Relaxed structures: R-3m Tl2O(0001) on Fd-3m Ge(111)

4 cells of Tl2O(0001) on 3 of Ge(111), with [11-20] along [1-21]; the film is strained by −1.4% and −1.4% in the plane and +1.6% along its normal. The learned potential PET-MAD placed the film on the substrate, for up to three pairs of terminations. DFT then relaxed up to 6 Å on each side of the interface, with the rest of the substrate held and the rest of the film rigid, and the same atoms of each slab alone.

The interface (42 Ge, 3 H, 16 O and 32 Tl atoms), relaxed in r2SCAN+rVV10:
93
Lattice="0 6.9296 0 -6.0012 -3.4648 0 0 0 60.48" pbc="T T F"
H -5.991 1.156 6.735
H -1.99 1.156 6.735
H -3.99 4.621 6.735
Ge -5.992 1.157 8.277
Ge -1.992 1.157 8.277
Ge -3.992 4.622 8.277
Ge -5.993 -1.153 9.056
Ge -3.993 2.312 9.056
Ge -1.992 5.776 9.056
Ge -5.994 -1.154 11.501
Ge -3.993 2.311 11.501
Ge -1.993 5.775 11.501
Ge -3.994 0.001 12.323
Ge -5.994 3.465 12.323
Ge -1.993 3.465 12.323
Ge -4.001 0 14.772
Ge 0 0 14.772
Ge -2 3.465 14.772
Ge -4.001 -2.31 15.589
Ge -2 1.155 15.589
Ge 0 4.62 15.589
Ge -4.001 -2.31 18.039
Ge -2 1.155 18.039
Ge 0 4.62 18.039
Ge -2 -1.155 18.855
Ge -4.001 2.31 18.855
Ge 0 2.31 18.855
Ge -2 -1.155 21.305
Ge -4.001 2.31 21.305
Ge 0 2.31 21.305
Ge -4.001 0 22.122
Ge 0 0 22.122
Ge -2 3.465 22.122
Ge -4.011 0.002 24.581
Ge -0.003 0.005 24.581
Ge -2.006 3.46 24.581
Ge -4.002 -2.308 25.397
Ge -2.007 1.151 25.398
Ge -0.01 4.624 25.392
Ge -4.046 -2.336 27.861
Ge -5.982 1.156 27.856
Ge -2.035 1.199 27.863
Ge -2.019 -1.15 28.604
Ge -0.018 2.318 28.714
Ge -4.022 2.314 28.797
Tl -5.068 -2.861 31.305
Tl -5.024 0.539 31.298
Tl -1.989 2.339 31.305
Tl -2.027 -1.153 31.353
O -2.935 0.478 32.716
O -2.99 4.18 32.718
O -0.16 5.742 32.715
O -0.028 2.314 33.011
Tl -4.024 2.323 34.334
Tl -4.015 -1.137 34.395
Tl -1.029 0.568 34.391
Tl -1.035 4.059 34.396
Tl -3.051 0.556 37.732
Tl -0.05 2.289 37.732
Tl -3.051 4.021 37.732
Tl -0.05 5.753 37.732
O -4.05 -1.175 39.267
O -1.05 0.557 39.267
O -4.05 2.29 39.267
O -1.05 4.022 39.267
Tl -5.052 -2.907 40.794
Tl -2.051 -1.175 40.794
Tl -5.052 0.557 40.794
Tl -2.051 2.29 40.794
Tl -3.048 0.557 44.208
Tl -0.048 2.29 44.208
Tl -3.048 4.022 44.208
Tl -0.048 5.755 44.208
O -4.048 -1.173 45.739
O -1.047 0.559 45.739
O -4.048 2.291 45.739
O -1.047 4.024 45.739
Tl -5.05 -2.907 47.27
Tl -2.049 -1.174 47.27
Tl -5.05 0.558 47.27
Tl -2.049 2.291 47.27
Tl -4.049 -1.171 50.627
Tl -1.048 0.561 50.627
Tl -4.049 2.293 50.627
Tl -1.048 4.026 50.627
O -5.054 -2.906 52.159
O -2.054 -1.173 52.159
O -5.054 0.559 52.159
O -2.054 2.291 52.159
Tl -3.049 0.56 53.682
Tl -0.049 2.292 53.682
Tl -3.049 4.024 53.682
Tl -0.049 5.757 53.682

The strained slab of R-3m Tl2O(0001) alone (16 O and 32 Tl atoms), relaxed in r2SCAN+rVV10:
48
Lattice="0 6.9296 0 -6.0012 -3.4648 0 0 0 35.84" pbc="T T F"
Tl -5.053 -2.878 6.74
Tl -2.052 -1.146 6.74
Tl -5.053 0.587 6.74
Tl -2.053 2.319 6.739
O -3.055 0.585 8.265
O -0.055 2.317 8.267
O -3.055 4.049 8.265
O -0.055 5.782 8.265
Tl -4.053 -1.148 9.796
Tl -1.053 0.584 9.796
Tl -4.054 2.318 9.801
Tl -1.053 4.051 9.796
Tl -3.051 0.583 13.152
Tl -0.05 2.316 13.152
Tl -3.051 4.048 13.152
Tl -0.05 5.78 13.152
O -4.051 -1.148 14.686
O -1.05 0.585 14.686
O -4.051 2.317 14.686
O -1.05 4.049 14.686
Tl -5.052 -2.88 16.213
Tl -2.051 -1.148 16.213
Tl -5.052 0.584 16.213
Tl -2.051 2.317 16.213
Tl -3.049 0.584 19.628
Tl -0.048 2.317 19.628
Tl -3.049 4.049 19.628
Tl -0.048 5.782 19.628
O -4.048 -1.146 21.159
O -1.048 0.586 21.159
O -4.048 2.318 21.159
O -1.048 4.051 21.159
Tl -5.05 -2.879 22.69
Tl -2.049 -1.147 22.69
Tl -5.05 0.585 22.69
Tl -2.049 2.318 22.69
Tl -4.049 -1.144 26.046
Tl -1.048 0.588 26.046
Tl -4.049 2.321 26.046
Tl -1.048 4.053 26.046
O -5.055 -2.879 27.579
O -2.054 -1.146 27.579
O -5.055 0.586 27.579
O -2.054 2.319 27.579
Tl -3.05 0.587 29.101
Tl -0.049 2.319 29.101
Tl -3.05 4.051 29.101
Tl -0.049 5.784 29.101

The interface (42 Ge, 3 H, 16 O and 32 Tl atoms), relaxed in r2SCAN+rVV10:
93
Lattice="0 6.9296 0 -6.0012 -3.4648 0 0 0 60.48" pbc="T T F"
H -5.991 1.156 6.671
H -1.99 1.156 6.671
H -3.99 4.621 6.671
Ge -5.992 1.157 8.213
Ge -1.992 1.157 8.213
Ge -3.992 4.622 8.213
Ge -5.993 -1.153 8.992
Ge -3.993 2.312 8.992
Ge -1.992 5.776 8.992
Ge -5.994 -1.154 11.437
Ge -3.993 2.311 11.437
Ge -1.993 5.775 11.437
Ge -3.994 0.001 12.259
Ge -5.994 3.465 12.259
Ge -1.993 3.465 12.259
Ge -4.001 0 14.708
Ge 0 0 14.708
Ge -2 3.465 14.708
Ge -4.001 -2.31 15.525
Ge -2 1.155 15.525
Ge 0 4.62 15.525
Ge -4.001 -2.31 17.975
Ge -2 1.155 17.975
Ge 0 4.62 17.975
Ge -2 -1.155 18.792
Ge -4.001 2.31 18.792
Ge 0 2.31 18.792
Ge -2 -1.155 21.242
Ge -4.001 2.31 21.242
Ge 0 2.31 21.242
Ge -4.001 0 22.058
Ge 0 0 22.058
Ge -2 3.465 22.058
Ge -4.003 -0.012 24.517
Ge -1.999 3.462 24.517
Ge -0.006 6.923 24.517
Ge -5.999 1.148 25.333
Ge -2.006 1.151 25.328
Ge -4.003 4.607 25.334
Ge -4.027 -2.283 27.799
Ge -1.972 1.138 27.792
Ge -0.037 4.575 27.798
Ge -4.011 2.296 28.54
Ge -0.013 2.295 28.735
Ge -2.011 5.765 28.65
Tl -3.973 -1.16 31.244
Tl -1.006 0.505 31.237
Tl -1.052 4.038 31.242
Tl -4.01 2.281 31.293
O -4.972 0.683 32.658
O -2.145 2.244 32.66
O -4.917 3.908 32.664
O -2.008 5.751 32.964
Tl -3.025 0.559 34.335
Tl -5.992 2.286 34.334
Tl -0.009 2.281 34.262
Tl -3.011 3.994 34.33
Tl -3.996 -1.17 37.692
Tl -0.995 0.562 37.692
Tl -3.996 2.295 37.692
Tl -0.995 4.027 37.692
O -4.996 0.564 39.222
O -1.995 2.296 39.222
O -4.996 4.029 39.222
O -1.995 5.761 39.222
Tl -5.997 -1.169 40.754
Tl -2.996 0.563 40.754
Tl -5.997 2.295 40.754
Tl -2.996 4.028 40.754
Tl -4.998 0.561 44.151
Tl -1.998 2.293 44.151
Tl -4.998 4.026 44.151
Tl -1.998 5.758 44.151
O -5.998 -1.17 45.685
O -2.998 0.562 45.685
O -5.998 2.295 45.685
O -2.998 4.027 45.685
Tl -3.999 -1.17 47.213
Tl -0.998 0.562 47.213
Tl -3.999 2.295 47.213
Tl -0.998 4.027 47.213
Tl -4.995 0.555 50.669
Tl -1.994 2.288 50.669
Tl -4.995 4.02 50.669
Tl -1.994 5.753 50.669
O -6 -1.178 52.205
O -3 0.554 52.205
O -6 2.287 52.205
O -3 4.019 52.205
Tl -3.995 -1.178 53.727
Tl -0.995 0.555 53.727
Tl -3.995 2.287 53.727
Tl -0.995 4.019 53.727

The strained slab of R-3m Tl2O(0001) alone (16 O and 32 Tl atoms), relaxed in r2SCAN+rVV10:
48
Lattice="0 6.9296 0 -6.0012 -3.4648 0 0 0 35.84" pbc="T T F"
Tl -4.011 -1.211 6.653
Tl -1.01 0.522 6.654
Tl -4.011 2.254 6.654
Tl -1.01 3.986 6.654
O -5.012 0.521 8.184
O -2.011 2.253 8.184
O -5.012 3.986 8.184
O -2.011 5.718 8.184
Tl -3.011 0.521 9.709
Tl -0.01 2.253 9.709
Tl -3.011 3.985 9.709
Tl -0.01 5.718 9.709
Tl -4.013 -1.221 13.159
Tl -1.012 0.511 13.159
Tl -4.013 2.244 13.159
Tl -1.012 3.976 13.159
O -5.012 0.513 14.69
O -2.012 2.245 14.69
O -5.012 3.978 14.69
O -2.012 5.71 14.69
Tl -3.013 0.512 16.221
Tl -0.013 2.244 16.221
Tl -3.013 3.977 16.221
Tl -0.013 5.709 16.221
Tl -5.015 0.51 19.618
Tl -2.015 2.242 19.618
Tl -5.015 3.975 19.618
Tl -2.015 5.707 19.618
O -3.014 0.511 21.153
O -0.014 2.244 21.153
O -3.014 3.976 21.153
O -0.014 5.708 21.153
Tl -4.016 -1.221 22.68
Tl -1.015 0.511 22.68
Tl -4.016 2.244 22.68
Tl -1.015 3.976 22.68
Tl -5.012 0.504 26.136
Tl -2.011 2.237 26.136
Tl -5.012 3.969 26.136
Tl -2.011 5.702 26.136
O -3.017 0.503 27.672
O -0.016 2.236 27.672
O -3.017 3.968 27.672
O -0.016 5.7 27.672
Tl -4.012 -1.229 29.194
Tl -1.012 0.504 29.194
Tl -4.012 2.236 29.194
Tl -1.012 3.968 29.194
